Relaxed structures from a DFT study of P substituting for Ni at the Σ5 (210)[001] symmetric tilt grain boundary in fluorite NiSi2

They can include metastable forms and reference structures, such as a clean host or a free molecule. Learned potentials proposed many of the starting structures, and made any amorphous part.

A periodic cell (83 Ni, 1 P and 168 Si atoms), relaxed in r2SCAN with the first 42 atoms held:
252
Lattice="10.7722 0 0 5.3861 12.0437 0 0 0 25.7388" pbc="T T T"
Si 12.147 4.046 0.102
Si 4.014 4.057 0.12
Ni 2.696 5.966 0.09
Si 9.455 10.068 0.102
Si 12.093 10.079 0.12
Ni 10.775 11.988 0.09
Si 9.263 4.115 0.163
Si 6.57 10.136 0.163
Si 6.797 3.93 0.279
Si 14.876 9.952 0.279
Ni 10.621 0.058 0.409
Ni 7.928 6.08 0.409
Si 1.195 1.73 1.262
Si 4.316 1.717 1.298
Si 9.155 1.817 1.287
Si 12.395 7.739 1.298
Si 6.462 7.84 1.287
Si 9.274 7.751 1.262
Ni 6.696 1.787 1.36
Ni 4.003 7.809 1.36
Ni 10.716 3.628 1.915
Ni 8.023 9.65 1.915
Ni 5.268 3.761 1.99
Ni 13.347 9.783 1.99
Si 3.988 5.501 23.761
Si 6.817 5.533 23.784
Si 9.336 5.643 23.813
Si 12.13 5.596 23.805
Si 12.068 11.523 23.761
Si 9.437 11.618 23.805
Si 14.896 11.555 23.784
Si 6.643 11.665 23.813
Ni 5.478 3.757 24.126
Ni 10.667 3.772 24.136
Ni 7.974 9.794 24.136
Ni 13.557 9.779 24.126
Si 9.615 1.795 24.716
Si 6.922 7.817 24.716
Si 6.573 1.77 24.83
Si 3.88 7.792 24.83
Si 2.765 2.062 25.245
Si 10.844 8.084 25.245
Si 12.138 5.443 2.3
Si 3.982 5.64 2.284
Si 9.444 11.465 2.301
Si 12.062 11.662 2.286
Si 6.718 5.472 2.42
Si 9.37 5.471 2.355
Si 6.676 11.492 2.356
Si 14.797 11.494 2.419
Ni 2.699 1.206 3.009
Ni 10.779 7.228 3.009
Ni 8.149 1.216 3.218
Ni 5.456 7.237 3.216
Si 6.713 2.99 3.592
Si 12.111 3.006 3.64
Si 9.419 9.028 3.637
Si 14.792 9.012 3.592
Si 4.006 3.024 3.686
Si 9.449 3.014 3.729
Si 6.754 9.038 3.727
Si 12.086 9.048 3.686
Ni 2.655 4.863 4.134
Ni 10.732 10.886 4.136
Ni 8.1 4.837 4.193
Ni 5.403 10.859 4.194
Si 1.38 0.582 4.826
Si 4.02 0.601 4.824
Si 9.462 6.604 4.826
Si 12.103 6.624 4.822
Si 6.723 0.574 4.866
Si 9.458 0.574 4.897
Si 4.03 6.597 4.865
Si 6.767 6.595 4.893
Ni 5.373 2.376 5.476
Ni 10.832 2.376 5.489
Ni 8.139 8.4 5.482
Ni 13.453 8.4 5.477
Si 4.022 4.21 5.974
Si 6.739 4.177 5.984
Si 9.451 4.194 5.998
Si 12.148 4.216 5.987
Si 6.754 10.214 5.998
Si 9.452 10.239 5.988
Si 12.101 10.234 5.974
Si 14.815 10.202 5.988
Ni 10.797 5.984 6.627
Ni 8.093 12.003 6.627
Ni 5.381 5.955 6.658
Ni 13.456 11.98 6.663
Si 9.439 1.723 7.23
Si 6.742 7.751 7.221
Si 9.461 7.774 7.24
Si 1.374 1.746 7.253
Si 6.725 1.743 7.267
Si 4.052 1.758 7.276
Si 4.039 7.765 7.265
Si 12.137 7.784 7.279
Ni 8.106 3.557 7.746
Ni 5.41 9.579 7.747
Ni 2.707 3.589 7.758
Ni 10.787 9.616 7.758
Si 6.733 5.311 8.44
Si 9.452 5.352 8.405
Si 12.128 5.365 8.425
Si 14.805 11.328 8.447
Si 6.758 11.37 8.417
Si 9.426 11.387 8.423
Si 4.068 5.337 8.482
Si 12.146 11.36 8.49
Ni 10.777 1.08 9.01
Ni 8.089 7.117 8.983
Ni 5.383 1.105 9.067
Ni 13.479 7.131 9.067
Si 1.331 2.948 9.536
Si 9.452 2.903 9.528
Si 6.77 8.939 9.523
Si 9.415 8.979 9.534
Si 6.754 2.92 9.606
Si 4.028 2.965 9.632
Si 4.08 8.944 9.629
Si 12.111 8.981 9.627
Ni 5.426 4.704 10.243
Ni 10.789 4.734 10.222
Ni 8.095 10.766 10.231
Ni 13.502 10.719 10.254
Si 6.705 0.401 10.919
Si 9.503 0.382 10.894
Si 1.257 0.474 10.901
Si 4.081 0.512 10.886
Si 4.039 6.445 10.909
Si 6.817 6.411 10.868
Si 9.332 6.492 10.863
Si 12.168 6.526 10.874
Ni 8.148 2.222 11.235
Ni 10.667 8.261 11.238
Ni 2.583 2.26 11.255
Ni 5.506 8.265 11.252
Si 9.156 4.226 11.754
Si 6.551 10.241 11.839
Si 12.264 4.243 11.954
Si 9.581 10.258 11.952
Si 5.319 3.945 12.349
Si 13.413 9.976 12.368
Ni 5.389 0.036 12.941
Ni 13.477 6.059 12.914
Si 12.155 7.996 12.945
Si 9.572 1.866 12.99
Si 4.081 1.954 12.962
Si 6.711 1.958 12.971
Si 6.922 7.888 13.014
Si 4.039 7.994 12.952
Si 1.283 2.082 13.148
Si 9.364 8.105 13.135
Ni 5.553 11.993 13.284
Ni 8.272 5.929 13.421
Si 9.721 4.13 14.01
Si 6.862 4.269 14.13
Si 7.047 10.198 14.132
Si 14.98 10.308 14.121
Si 3.784 4.308 14.15
Ni 9.49 10.234 14.228
Si 11.859 10.321 14.164
Ni 12.095 4.241 14.29
Ni 2.852 2.258 14.828
Ni 8.173 2.404 14.775
Ni 5.469 8.421 14.77
Ni 10.916 8.251 14.857
Si 12.346 6.495 15.014
Si 4.126 0.36 15.134
Si 9.504 0.536 15.21
Si 6.74 0.582 15.168
Si 4.097 6.613 15.181
Si 6.794 6.57 15.238
Si 1.385 0.534 15.269
Si 9.448 6.58 15.312
Ni 5.385 4.813 15.877
Ni 13.473 10.838 15.872
P 10.868 4.774 16.067
Ni 8.023 10.826 16.076
Si 1.5 2.892 16.501
Si 6.742 3.013 16.503
Si 4.066 9.046 16.507
Si 9.462 9.057 16.466
Si 4.103 2.992 16.555
Si 9.389 2.994 16.603
Si 6.723 9.031 16.599
Si 12.163 9.035 16.563
Ni 5.435 1.153 16.995
Ni 13.522 7.18 16.989
Ni 10.775 1.202 17.056
Ni 8.068 7.209 17.074
Si 4.079 5.416 17.699
Si 6.684 5.442 17.71
Si 12.149 11.442 17.693
Si 9.441 11.47 17.735
Si 14.787 11.474 17.694
Si 12.2 5.481 17.829
Si 6.717 11.472 17.764
Si 9.31 5.486 17.881
Ni 2.721 3.633 18.361
Ni 8.025 3.644 18.364
Ni 5.334 9.682 18.361
Ni 10.791 9.677 18.352
Si 1.349 1.825 18.9
Si 4.073 1.797 18.853
Si 6.714 1.799 18.862
Si 9.414 1.821 18.888
Si 4.02 7.838 18.866
Si 6.712 7.86 18.885
Si 9.416 7.895 18.888
Si 12.139 7.854 18.858
Ni 8.068 0.032 19.505
Ni 2.707 0.054 19.542
Ni 5.368 6.065 19.511
Ni 10.777 6.09 19.546
Si 6.703 4.272 20.141
Si 9.415 4.281 20.147
Si 6.719 10.317 20.12
Si 9.431 10.294 20.15
Si 14.791 10.293 20.137
Si 4.03 4.257 20.17
Si 12.119 4.262 20.162
Si 12.106 10.284 20.163
Ni 5.381 2.421 20.639
Ni 10.751 2.446 20.639
Ni 8.05 8.485 20.641
Ni 13.457 8.45 20.641
Si 6.732 0.644 21.306
Si 1.356 0.697 21.34
Si 9.4 0.661 21.301
Si 4.033 6.668 21.311
Si 6.71 6.687 21.304
Si 9.423 6.729 21.344
Si 4.013 0.678 21.371
Si 12.092 6.702 21.375
Ni 8.069 4.925 21.909
Ni 10.76 10.928 21.949
Ni 5.38 10.953 21.902
Ni 2.679 4.9 21.952
Si 6.743 3.056 22.43
Si 9.394 3.095 22.419
Si 6.7 9.123 22.416
Si 14.826 9.083 22.427
Si 4.045 3.049 22.511
Si 12.082 3.085 22.517
Si 9.389 9.113 22.515
Si 12.122 9.075 22.511
Ni 2.657 1.309 23.137
Ni 8.069 1.268 23.111
Ni 5.375 7.291 23.112
Ni 10.735 7.333 23.137

A periodic cell (83 Ni, 1 P and 168 Si atoms), relaxed in r2SCAN with the first 42 atoms held:
252
Lattice="10.7722 0 0 5.3861 12.0437 0 0 0 25.7388" pbc="T T T"
Si 12.147 4.046 0.102
Si 4.014 4.057 0.12
Ni 2.696 5.966 0.09
Si 9.455 10.068 0.102
Si 12.093 10.079 0.12
Ni 10.775 11.988 0.09
Si 9.263 4.115 0.163
Si 6.57 10.136 0.163
Si 6.797 3.93 0.279
Si 14.876 9.952 0.279
Ni 10.621 0.058 0.409
Ni 7.928 6.08 0.409
Si 1.195 1.73 1.262
Si 4.316 1.717 1.298
Si 9.155 1.817 1.287
Si 12.395 7.739 1.298
Si 6.462 7.84 1.287
Si 9.274 7.751 1.262
Ni 6.696 1.787 1.36
Ni 4.003 7.809 1.36
Ni 10.716 3.628 1.915
Ni 8.023 9.65 1.915
Ni 5.268 3.761 1.99
Ni 13.347 9.783 1.99
Si 3.988 5.501 23.761
Si 6.817 5.533 23.784
Si 9.336 5.643 23.813
Si 12.13 5.596 23.805
Si 12.068 11.523 23.761
Si 9.437 11.618 23.805
Si 14.896 11.555 23.784
Si 6.643 11.665 23.813
Ni 5.478 3.757 24.126
Ni 10.667 3.772 24.136
Ni 7.974 9.794 24.136
Ni 13.557 9.779 24.126
Si 9.615 1.795 24.716
Si 6.922 7.817 24.716
Si 6.573 1.77 24.83
Si 3.88 7.792 24.83
Si 2.765 2.062 25.245
Si 10.844 8.084 25.245
Si 12.133 5.446 2.298
Si 3.98 5.641 2.284
Si 9.443 11.465 2.308
Si 12.06 11.663 2.289
Si 6.716 5.475 2.417
Si 9.369 5.473 2.353
Si 6.675 11.493 2.354
Si 14.798 11.495 2.42
Ni 2.693 1.207 3.012
Ni 10.775 7.23 3.014
Ni 8.152 1.217 3.217
Ni 5.455 7.243 3.212
Si 6.714 2.991 3.587
Si 12.105 3.006 3.647
Si 9.419 9.034 3.641
Si 14.789 9.017 3.595
Si 4 3.028 3.68
Si 9.448 3.017 3.734
Si 6.755 9.042 3.727
Si 12.08 9.055 3.687
Ni 2.644 4.869 4.136
Ni 8.097 4.844 4.19
Ni 5.407 10.861 4.195
Ni 10.731 10.891 4.155
Si 1.376 0.587 4.834
Si 4.009 0.604 4.827
Si 4.016 6.613 4.85
Si 9.457 6.611 4.835
Si 12.092 6.63 4.832
Si 6.73 0.578 4.866
Si 9.461 0.577 4.898
Si 6.766 6.609 4.887
Ni 5.37 2.378 5.468
Ni 10.826 2.378 5.508
Ni 8.139 8.413 5.486
Ni 13.442 8.41 5.481
Si 4.016 4.217 5.957
Si 6.729 4.187 5.969
Si 9.441 4.2 5.999
Si 12.137 4.225 5.989
Si 6.749 10.224 6.008
Si 9.446 10.25 6.005
Si 12.1 10.243 5.996
Si 14.815 10.211 5.985
Ni 5.364 5.975 6.64
Ni 10.781 5.989 6.653
Ni 8.082 12.016 6.654
Ni 13.473 11.99 6.673
Si 6.727 1.739 7.243
Si 6.735 7.77 7.212
Si 9.445 1.737 7.261
Si 1.357 1.754 7.282
Si 4.058 1.752 7.257
Si 4.019 7.787 7.265
Si 9.452 7.79 7.251
Si 12.119 7.801 7.283
Ni 8.082 3.572 7.749
Ni 2.707 3.596 7.758
Ni 5.4 9.586 7.756
Ni 10.779 9.625 7.788
Si 4.037 5.378 8.427
Si 6.719 5.352 8.394
Si 9.442 5.352 8.431
Si 12.118 5.364 8.43
Si 6.741 11.387 8.441
Si 9.424 11.404 8.45
Si 12.151 11.374 8.495
Si 14.811 11.354 8.469
Ni 8.068 7.132 8.996
Ni 5.411 1.115 9.081
Ni 10.778 1.096 9.093
Ni 13.448 7.154 9.088
Si 4.059 2.944 9.535
Si 9.426 2.906 9.543
Si 6.754 8.987 9.543
Si 1.365 2.934 9.566
Si 6.749 2.929 9.567
Si 4.044 9.012 9.626
Si 9.4 9 9.566
Si 12.092 9.016 9.674
Ni 5.393 4.729 10.206
Ni 10.789 4.679 10.23
Ni 8.082 10.805 10.258
Ni 13.486 10.786 10.283
Si 6.772 6.549 10.838
Si 9.338 6.521 10.833
Si 4.11 0.508 10.922
Si 4.04 6.565 10.855
Si 12.093 6.551 10.866
Si 6.71 0.446 10.969
Si 1.308 0.537 10.972
Si 9.475 0.452 10.963
Ni 2.733 2.35 11.298
Ni 8.088 2.383 11.331
Ni 5.449 8.32 11.274
Ni 10.635 8.266 11.292
Si 4.023 4.217 11.927
Si 6.834 4.331 11.917
P 9.217 4.428 11.876
Si 6.549 10.244 11.87
Si 12.236 4.257 11.976
Si 9.558 10.256 11.985
Si 13.39 9.989 12.384
Ni 2.725 6.036 12.833
Ni 10.783 12.006 12.929
Si 9.635 1.826 13.028
Si 6.912 7.914 13.039
Si 3.992 8.003 13.003
Si 12.17 7.973 12.986
Si 4.195 1.983 13.082
Si 6.61 1.959 13.062
Si 1.264 2.094 13.144
Si 9.3 8.134 13.201
Ni 5.613 11.93 13.289
Si 14.973 10.309 14.134
Ni 12.133 4.237 14.234
Si 9.64 4.257 14.167
Si 7.049 10.196 14.175
Si 11.847 10.297 14.189
Si 3.741 4.304 14.29
Si 6.976 4.383 14.255
Ni 9.481 10.244 14.26
Ni 8.178 2.422 14.754
Ni 5.445 8.418 14.801
Ni 2.806 2.252 14.853
Ni 10.911 8.239 14.859
Si 4.1 0.361 15.186
Si 9.503 0.545 15.223
Si 6.739 0.578 15.188
Si 12.193 6.374 15.193
Si 4.039 6.618 15.224
Si 1.375 0.531 15.308
Si 9.414 6.543 15.283
Si 6.799 6.587 15.25
Ni 5.359 4.792 15.874
Ni 13.465 10.844 15.882
Ni 10.716 4.789 16.116
Ni 8.022 10.82 16.117
Si 1.369 3.012 16.481
Si 6.752 3.002 16.523
Si 9.466 9.04 16.477
Si 4.053 9.05 16.529
Si 4.062 2.969 16.59
Si 9.418 2.997 16.614
Si 6.717 9.027 16.618
Si 12.15 9.02 16.569
Ni 5.439 1.152 17.017
Ni 13.51 7.191 17.028
Ni 10.756 1.164 17.072
Ni 8.068 7.204 17.084
Si 4.05 5.406 17.712
Si 6.704 5.427 17.701
Si 12.144 11.434 17.712
Si 14.782 11.448 17.717
Si 9.394 5.439 17.783
Si 12.134 5.446 17.759
Si 6.703 11.459 17.786
Si 9.448 11.462 17.76
Ni 2.698 3.632 18.368
Ni 8.022 3.632 18.378
Ni 5.333 9.656 18.382
Ni 10.794 9.658 18.363
Si 1.335 1.83 18.877
Si 4.063 1.801 18.869
Si 6.71 1.794 18.884
Si 9.407 1.815 18.883
Si 4.02 7.82 18.884
Si 6.713 7.839 18.888
Si 12.139 7.826 18.869
Si 9.426 7.857 18.876
Ni 8.066 0.024 19.518
Ni 2.703 0.058 19.546
Ni 5.372 6.042 19.502
Ni 10.779 6.078 19.547
Si 6.708 4.259 20.145
Si 9.412 4.286 20.121
Si 6.726 10.309 20.124
Si 14.786 10.283 20.147
Si 4.022 4.248 20.168
Si 12.118 4.265 20.155
Si 9.429 10.288 20.152
Si 12.107 10.271 20.169
Ni 10.744 2.45 20.635
Ni 8.057 8.472 20.634
Ni 5.374 2.418 20.652
Ni 13.456 8.438 20.652
Si 6.729 0.641 21.314
Si 1.35 0.701 21.338
Si 9.403 0.66 21.305
Si 4.037 6.659 21.309
Si 6.711 6.679 21.297
Si 9.43 6.721 21.338
Si 4.009 0.674 21.377
Si 12.088 6.695 21.375
Ni 8.076 4.926 21.904
Ni 5.384 10.947 21.902
Ni 2.679 4.901 21.952
Ni 10.758 10.922 21.951
Si 6.746 3.058 22.43
Si 9.395 3.096 22.414
Si 6.704 9.117 22.413
Si 14.826 9.079 22.431
Si 4.042 3.049 22.515
Si 12.079 3.085 22.511
Si 9.387 9.106 22.512
Si 12.122 9.07 22.515
Ni 2.654 1.309 23.138
Ni 8.07 1.268 23.114
Ni 5.378 7.288 23.108
Ni 10.734 7.331 23.138

A periodic cell (84 Ni and 168 Si atoms), relaxed in r2SCAN with the first 42 atoms held:
252
Lattice="10.7722 0 0 5.3861 12.0437 0 0 0 25.7388" pbc="T T T"
Si 12.147 4.046 0.102
Si 4.014 4.057 0.12
Ni 2.696 5.966 0.09
Si 9.455 10.068 0.102
Si 12.093 10.079 0.12
Ni 10.775 11.988 0.09
Si 9.263 4.115 0.163
Si 6.57 10.136 0.163
Si 6.797 3.93 0.279
Si 14.876 9.952 0.279
Ni 10.621 0.058 0.409
Ni 7.928 6.08 0.409
Si 1.195 1.73 1.262
Si 4.316 1.717 1.298
Si 9.155 1.817 1.287
Si 12.395 7.739 1.298
Si 6.462 7.84 1.287
Si 9.274 7.751 1.262
Ni 6.696 1.787 1.36
Ni 4.003 7.809 1.36
Ni 10.716 3.628 1.915
Ni 8.023 9.65 1.915
Ni 5.268 3.761 1.99
Ni 13.347 9.783 1.99
Si 3.988 5.501 23.761
Si 6.817 5.533 23.784
Si 9.336 5.643 23.813
Si 12.13 5.596 23.805
Si 12.068 11.523 23.761
Si 9.437 11.618 23.805
Si 14.896 11.555 23.784
Si 6.643 11.665 23.813
Ni 5.478 3.757 24.126
Ni 10.667 3.772 24.136
Ni 7.974 9.794 24.136
Ni 13.557 9.779 24.126
Si 9.615 1.795 24.716
Si 6.922 7.817 24.716
Si 6.573 1.77 24.83
Si 3.88 7.792 24.83
Si 2.765 2.062 25.245
Si 10.844 8.084 25.245
Si 12.143 5.443 2.301
Si 3.988 5.643 2.28
Si 9.45 11.465 2.31
Si 12.067 11.665 2.294
Si 6.722 5.471 2.424
Si 9.376 5.474 2.356
Si 6.679 11.494 2.358
Si 14.805 11.491 2.424
Ni 2.7 1.208 3.017
Ni 10.786 7.234 2.998
Ni 8.167 1.212 3.221
Ni 5.463 7.241 3.216
Si 6.728 2.989 3.581
Si 9.428 9.031 3.64
Si 14.798 9.018 3.593
Si 4.017 3.022 3.684
Si 9.463 3.012 3.745
Si 12.114 3.007 3.65
Si 6.763 9.04 3.733
Si 12.09 9.053 3.691
Ni 2.666 4.868 4.135
Ni 8.113 4.837 4.197
Ni 5.411 10.86 4.199
Ni 10.741 10.889 4.158
Si 1.384 0.584 4.837
Si 4.026 0.603 4.83
Si 9.475 6.611 4.817
Si 12.114 6.638 4.807
Si 6.754 0.568 4.875
Si 9.474 0.582 4.917
Si 4.037 6.611 4.863
Si 6.785 6.604 4.888
Ni 5.408 2.371 5.46
Ni 10.843 2.38 5.522
Ni 8.155 8.401 5.489
Ni 13.462 8.414 5.48
Si 4.062 4.215 5.947
Si 6.757 4.181 5.983
Si 9.46 4.199 6.019
Si 12.169 4.219 5.989
Si 6.766 10.216 6.005
Si 9.461 10.239 6.009
Si 12.117 10.242 6.003
Si 14.834 10.209 6
Ni 5.402 5.978 6.649
Ni 10.811 5.999 6.604
Ni 8.093 12.003 6.646
Ni 13.494 11.986 6.688
Si 4.089 1.729 7.239
Si 6.773 7.766 7.235
Si 1.382 1.748 7.288
Si 6.751 1.736 7.258
Si 9.46 1.749 7.304
Si 4.061 7.794 7.256
Si 9.476 7.772 7.256
Si 12.148 7.794 7.28
Ni 2.779 3.577 7.733
Ni 8.104 3.571 7.779
Ni 5.436 9.592 7.766
Ni 10.794 9.611 7.79
Si 12.199 5.375 8.349
Si 6.758 5.348 8.415
Si 4.098 5.358 8.444
Si 9.479 5.361 8.404
Si 6.753 11.395 8.444
Si 9.425 11.38 8.447
Si 12.168 11.352 8.504
Si 14.828 11.351 8.495
Ni 8.12 7.125 9.023
Ni 5.402 1.085 9.06
Ni 10.784 1.107 9.109
Ni 13.518 7.15 9.062
Si 1.411 2.933 9.526
Si 4.103 2.944 9.545
Si 6.758 2.898 9.572
Si 4.099 8.983 9.634
Si 6.781 8.963 9.555
Si 9.424 8.978 9.576
Si 9.459 2.96 9.671
Si 12.1 8.961 9.674
Ni 10.917 4.731 10.048
Ni 5.469 4.72 10.246
Ni 13.495 10.715 10.275
Ni 8.079 10.79 10.257
Si 6.839 6.513 10.83
Si 12.138 6.541 10.824
Si 1.315 0.546 10.944
Si 4.108 0.494 10.906
Si 4.061 6.526 10.863
Si 6.707 0.385 10.953
Si 9.468 0.411 10.982
Si 9.389 6.284 10.953
Ni 8.027 2.239 11.301
Ni 2.734 2.349 11.282
Ni 10.624 8.203 11.289
Ni 5.497 8.272 11.304
Ni 9.565 4.137 11.942
Si 4.036 4.194 11.907
Si 7.219 4.363 11.883
Si 6.524 10.271 11.866
Si 12.08 4.225 11.952
Si 9.554 10.22 11.966
Si 13.368 9.961 12.379
Ni 2.681 5.971 12.8
Ni 10.756 11.988 12.911
Si 9.521 2.038 13.022
Si 12.155 7.928 12.985
Si 3.963 7.971 12.987
Ni 0.1 0.078 13.137
Si 6.606 1.939 13.062
Si 4.187 1.975 13.069
Si 1.344 2.061 13.139
Si 6.911 7.821 13.088
Si 9.283 8.1 13.182
Si 6.988 10.202 14.147
Si 14.956 10.38 14.095
Ni 12.143 4.214 14.24
Si 6.844 4.299 14.212
Si 9.345 4.359 14.178
Ni 9.452 10.224 14.242
Si 11.821 10.278 14.178
Si 3.736 4.293 14.268
Ni 8.061 2.352 14.839
Ni 5.386 8.467 14.787
Ni 2.816 2.235 14.862
Ni 10.88 8.226 14.852
Si 4.086 0.338 15.18
Si 6.668 0.537 15.194
Si 9.459 0.57 15.21
Si 12.158 6.354 15.168
Si 4.005 6.63 15.216
Si 6.756 6.589 15.237
Si 1.337 0.531 15.274
Si 9.385 6.568 15.322
Ni 5.336 4.81 15.864
Ni 13.432 10.832 15.878
Ni 10.656 4.776 16.068
Ni 7.975 10.812 16.082
Si 12.109 3.016 16.459
Si 9.432 9.043 16.465
Si 14.781 9.048 16.529
Si 4.042 2.974 16.596
Si 6.69 2.994 16.564
Si 9.378 2.991 16.589
Si 6.674 9.018 16.609
Si 12.12 9.009 16.561
Ni 5.385 1.135 17.046
Ni 10.736 1.166 17.05
Ni 13.468 7.17 17.02
Ni 8.028 7.203 17.085
Si 4.024 5.407 17.71
Si 6.678 5.419 17.704
Si 12.081 5.426 17.734
Si 12.121 11.433 17.712
Si 14.754 11.45 17.7
Si 9.373 5.439 17.776
Si 9.396 11.447 17.753
Si 6.676 11.454 17.775
Ni 2.671 3.633 18.361
Ni 8.004 3.632 18.381
Ni 5.304 9.654 18.376
Ni 10.764 9.656 18.352
Si 1.314 1.823 18.861
Si 4.024 1.794 18.879
Si 6.689 1.786 18.883
Si 9.391 1.815 18.871
Si 3.991 7.814 18.872
Si 6.688 7.842 18.889
Si 12.112 7.821 18.862
Si 9.399 7.853 18.875
Ni 2.669 0.046 19.548
Ni 8.053 0.023 19.515
Ni 5.351 6.042 19.501
Ni 10.756 6.074 19.541
Si 6.692 4.262 20.148
Si 9.395 4.283 20.119
Si 6.698 10.3 20.123
Si 9.411 10.287 20.15
Si 14.77 10.284 20.146
Si 4.001 4.246 20.162
Si 12.102 4.269 20.152
Si 12.088 10.269 20.159
Ni 5.357 2.418 20.647
Ni 10.733 2.448 20.625
Ni 13.439 8.437 20.645
Ni 8.04 8.471 20.634
Si 6.719 0.642 21.312
Si 1.335 0.698 21.341
Si 9.393 0.657 21.3
Si 4.024 6.66 21.309
Si 6.698 6.676 21.294
Si 9.417 6.721 21.338
Si 3.993 0.67 21.369
Si 12.073 6.691 21.366
Ni 8.066 4.924 21.906
Ni 5.371 10.944 21.907
Ni 10.75 10.923 21.948
Ni 2.67 4.901 21.952
Si 6.737 3.055 22.427
Si 9.39 3.097 22.412
Si 6.697 9.12 22.416
Si 14.815 9.075 22.425
Si 4.035 3.051 22.516
Si 12.071 3.083 22.504
Si 9.379 9.106 22.509
Si 12.115 9.072 22.513
Ni 2.65 1.31 23.136
Ni 8.066 1.268 23.112
Ni 5.374 7.288 23.107
Ni 10.73 7.331 23.135
